Relaxed crystal structures

W4MoC5 (P-6m2), relaxed in r2SCAN:
{"group": "P-6m2", "cell": {"a": 2.912, "c": 14.158}, "sites": [["Mo", "1a", 0, 0, 0], ["W", "2g", 0, 0, 0.1996], ["W", "2g", 0, 0, 0.3999], ["C", "2h", "1/3", "2/3", 0.0998], ["C", "2h", "1/3", "2/3", 0.2998], ["C", "1d", "1/3", "2/3", 0.5]]}

V4MoC5 (I4/m), relaxed in r2SCAN:
{"group": "I4/m", "cell": {"a": 6.628, "c": 4.196}, "sites": [["Mo", "2a", 0, 0, 0], ["V", "8h", 0.1975, 0.4002, 0], ["C", "2b", 0, 0, 0.5], ["C", "8h", 0.3062, 0.1028, 0]]}

Mo2Be10C7 (R-3m), relaxed in r2SCAN:
{"group": "R-3m", "cell": {"a": 3.016, "c": 53.667}, "sites": [["Mo", "6c", 0, 0, 0.3084], ["Be", "6c", 0, 0, 0.3943], ["Be", "6c", 0, 0, 0.085], ["Be", "6c", 0, 0, 0.2252], ["Be", "6c", 0, 0, 0.465], ["Be", "6c", 0, 0, 0.1549], ["C", "3a", 0, 0, 0], ["C", "6c", 0, 0, 0.0508], ["C", "6c", 0, 0, 0.43], ["C", "6c", 0, 0, 0.19]]}

Mo2Be10C7 (P-3m1), relaxed in r2SCAN:
{"group": "P-3m1", "cell": {"a": 3.017, "c": 17.881}, "sites": [["Mo", "2c", 0, 0, 0.3552], ["Be", "2d", "1/3", "2/3", 0.0348], ["Be", "2c", 0, 0, 0.1054], ["Be", "2d", "2/3", "1/3", 0.1751], ["Be", "2d", "1/3", "2/3", 0.2466], ["Be", "2d", "1/3", "2/3", 0.4635], ["C", "1a", 0, 0, 0], ["C", "2d", "1/3", "2/3", 0.1401], ["C", "2d", "2/3", "1/3", 0.2776], ["C", "2d", "2/3", "1/3", 0.4326]]}
